Relaxed point defects in CdBe4Te5 (Pmn21)

Each is one defect in a periodic cell, named by the atoms that it adds and removes. Nearby atoms may have rearranged, and its site needn't be the most stable one. Unless it was free, the lattice is the bulk crystal's, which may come from another functional.

One interstitial H atom (Be32Cd8HTe40, charge +1), loosely relaxed in r2SCAN:
81
Lattice="-8.1917 0 5.7857 8.1917 0 5.7857 0 20.9174 0" pbc="T T T"
Te -0.058 19.555 0.852
Te -0.008 7.508 1.345
Te -0.005 11.454 1.342
Te -0.007 15.418 1.349
Te -0.015 3.642 1.389
Be -2.06 3.58 2.744
Be 2.043 3.6 2.719
Be 2.047 15.356 2.738
Be -2.055 7.488 2.768
Be 2.04 7.489 2.766
Be -2.053 11.434 2.764
Be 2.044 11.432 2.762
Be -2.051 15.369 2.759
Cd -2.013 19.712 2.983
Cd 2.255 19.731 3.173
Te -2.061 1.407 3.886
Te 1.995 1.437 3.896
Te -2.055 9.464 4.235
Te 2.042 9.464 4.236
Te -2.051 13.412 4.237
Te 2.043 13.412 4.236
Te -2.059 5.506 4.253
Te 2.036 5.506 4.252
Te 2.039 17.248 4.305
Te -2.048 17.28 4.298
Be -4.11 5.554 5.645
Be -4.118 17.346 5.644
Be 4.117 17.336 5.649
Cd -4.138 1.265 5.723
Cd 4.087 1.265 5.73
Be -0.011 5.548 5.652
Be 4.086 5.546 5.652
Be -4.102 9.478 5.658
Be -0.007 9.477 5.659
Be 4.09 9.476 5.66
Be -4.102 13.421 5.655
Be -0.004 13.423 5.661
Be 4.094 13.424 5.662
Be -0.014 17.339 5.666
Cd -0.047 1.266 5.78
Te 0.029 19.535 6.737
Te 4.254 19.537 6.737
H -6.498 19.609 6.738
Te -4.136 19.543 6.769
Te -4.104 7.507 7.131
Te -0.009 7.506 7.131
Te 4.087 7.504 7.133
Te -4.1 11.453 7.127
Te -0.005 11.452 7.127
Te 4.089 11.452 7.128
Te -4.104 15.406 7.134
Te -0.002 15.4 7.149
Te 4.097 15.407 7.148
Te -4.109 3.642 7.164
Te -0.008 3.648 7.191
Te 4.087 3.634 7.179
Be -2.064 3.58 8.524
Be 2.044 3.563 8.54
Be -2.055 15.345 8.531
Be 2.048 15.362 8.546
Cd 2.131 19.669 8.543
Be -2.057 7.484 8.554
Be 2.039 7.485 8.554
Be -2.053 11.429 8.551
Be 2.042 11.432 8.551
Cd -2.007 19.669 8.601
Te -2.111 1.376 9.591
Te 2.041 1.355 9.614
Te -2.063 5.502 10.038
Te 2.035 5.502 10.037
Te -2.055 9.459 10.021
Te 2.041 9.461 10.021
Te -2.054 13.403 10.023
Te 2.043 13.408 10.023
Te -2.066 17.269 10.026
Te 2.049 17.301 10.039
Cd -0.052 1.351 11.409
Be -0.013 5.554 11.434
Be -0.006 9.479 11.443
Be -0.005 13.423 11.444
Be -0.021 17.301 11.36

One interstitial H atom (Be32Cd8HTe40, charge -1), loosely relaxed in r2SCAN:
81
Lattice="-8.1917 0 5.7857 8.1917 0 5.7857 0 20.9174 0" pbc="T T T"
Cd -0.001 1.244 0.088
Te 0.002 19.54 0.846
Te 0.002 3.658 1.45
Te 0.001 7.505 1.396
Te 0.001 11.463 1.394
Te -0.002 15.438 1.525
Be -2.049 3.563 2.798
Be 2.054 3.563 2.797
Be -2.044 7.483 2.823
Be 2.048 7.482 2.822
Be -1.993 11.426 2.801
Be 1.996 11.425 2.802
Be -2.075 15.402 2.817
Be 2.078 15.402 2.815
Cd -1.932 19.712 2.77
Cd 1.932 19.712 2.772
Te -2.06 1.389 3.888
Te 2.062 1.389 3.887
Te -2.052 5.507 4.306
Te 2.053 5.506 4.305
Te -2.049 9.455 4.289
Te 2.052 9.454 4.288
Te -2.047 13.42 4.276
Te 2.049 13.42 4.276
Te -2.049 17.34 4.297
Te 2.051 17.34 4.297
Be -4.093 17.411 5.646
Be 0.001 17.373 5.647
Be 4.095 17.41 5.645
Cd -4.113 1.222 5.739
Cd 4.111 1.222 5.738
Cd 0 1.252 5.73
Be -4.099 5.537 5.707
Be 0.002 5.542 5.703
Be 4.101 5.537 5.707
Be -4.098 9.484 5.703
Be 0.002 9.484 5.707
Be 4.102 9.483 5.703
Be -4.096 13.428 5.679
Be 4.097 13.428 5.679
Be 0.002 13.456 5.693
Te -4.094 19.555 6.813
Te 0.002 19.557 6.764
Te 4.095 19.554 6.812
Te -4.143 15.436 7.104
Te 4.144 15.435 7.104
Te -4.097 3.619 7.209
Te 0.001 3.632 7.209
Te 4.101 3.619 7.21
Te -4.097 7.508 7.177
Te 0.001 7.51 7.18
Te 4.1 7.508 7.178
Te -4.116 11.454 7.165
Te 0.001 11.463 7.165
Te 4.118 11.454 7.165
Te -0.001 15.437 7.155
Be -2.137 15.401 8.493
Be 2.138 15.402 8.491
Be -2.05 3.566 8.57
Be 2.054 3.565 8.569
Be -2.047 7.493 8.609
Be 2.052 7.492 8.609
Be -2.058 11.437 8.578
Be 2.061 11.439 8.578
Cd -2.024 19.744 8.647
Cd 2.025 19.744 8.649
Te -2.008 1.423 9.701
Te 2.009 1.424 9.703
Te -2.117 13.438 9.98
Te 2.117 13.44 9.98
Te -2.111 17.309 10.018
Te 2.115 17.309 10.016
Te -2.046 5.51 10.084
Te 2.047 5.509 10.083
Te -2.039 9.47 10.068
Te 2.043 9.47 10.067
H 0 15.359 10.21
Be 0 14.176 11.01
Be 0.001 16.558 10.971
Be 0.002 5.548 11.494
Be 0.003 9.513 11.546

One interstitial H atom (Be32Cd8HTe40, atomic moments summing to 0.5 μB), loosely relaxed in r2SCAN:
81
Lattice="-8.1917 0 5.7857 8.1917 0 5.7857 0 20.9174 0" pbc="T T T"
Te -0.023 19.506 1.006
Te -0.011 7.508 1.347
Te -0.012 11.452 1.344
Te -0.013 15.405 1.34
Te -0.011 3.63 1.354
Be -2.045 3.582 2.726
Be 2.032 3.593 2.743
Be 2.031 15.361 2.749
Be -2.058 7.489 2.771
Be 2.038 7.493 2.771
Be -2.059 11.433 2.769
Be 2.037 11.434 2.77
Be -2.049 15.354 2.75
Cd -2.133 19.709 2.981
Cd 3.17 19.739 3.538
Te 1.929 1.375 3.741
Te -2.048 1.433 3.873
Te -2.061 5.514 4.245
Te 2.032 5.523 4.248
Te -2.059 9.464 4.238
Te 2.036 9.466 4.238
Te -2.058 13.399 4.237
Te 2.038 13.401 4.234
Te -2.045 17.248 4.279
Te 2.004 17.26 4.26
Cd 3.995 1.371 5.63
Be -0.013 5.545 5.646
Be -4.111 5.56 5.647
Be -4.123 17.312 5.587
Be 4.068 17.304 5.625
Be -0.01 17.362 5.65
Cd 0.006 1.194 5.745
Cd -4.142 1.355 5.672
Be 4.081 5.56 5.653
Be -4.107 9.483 5.662
Be -0.011 9.477 5.664
Be 4.085 9.483 5.663
Be -4.109 13.43 5.661
Be -0.009 13.423 5.656
Be 4.084 13.428 5.664
Te -4.221 19.572 6.509
Te 4.202 19.58 6.656
Te -0.023 19.516 6.824
H -6.469 19.544 6.981
Te -0.008 3.628 7.144
Te -4.106 7.519 7.131
Te -0.012 7.507 7.132
Te 4.085 7.519 7.133
Te -0.011 11.449 7.129
Te -4.108 11.453 7.128
Te 4.084 11.452 7.13
Te -4.114 15.408 7.136
Te -0.016 15.394 7.131
Te -4.108 3.676 7.184
Te 4.076 3.667 7.185
Te 4.085 15.396 7.154
Be -2.043 3.589 8.523
Be 2.018 3.577 8.526
Be -2.056 15.344 8.535
Be 2.021 15.346 8.534
Be -2.059 7.491 8.557
Be 2.036 7.486 8.557
Be -2.059 11.43 8.554
Be 2.036 11.432 8.555
Cd -2.2 19.675 8.555
Cd 2.175 19.675 8.572
Te -2.081 1.419 9.603
Te 2.001 1.389 9.603
Te -2.064 5.522 10.034
Te 2.03 5.514 10.034
Te -2.059 9.464 10.024
Te 2.035 9.462 10.023
Te -2.064 13.392 10.021
Te 2.034 13.396 10.024
Te -2.069 17.245 10.035
Te 2.017 17.265 10.022
Be -0.017 5.55 11.431
Be -0.015 13.426 11.443
Be -0.034 17.341 11.379
Cd -0.05 1.219 11.472
Be -0.011 9.478 11.451
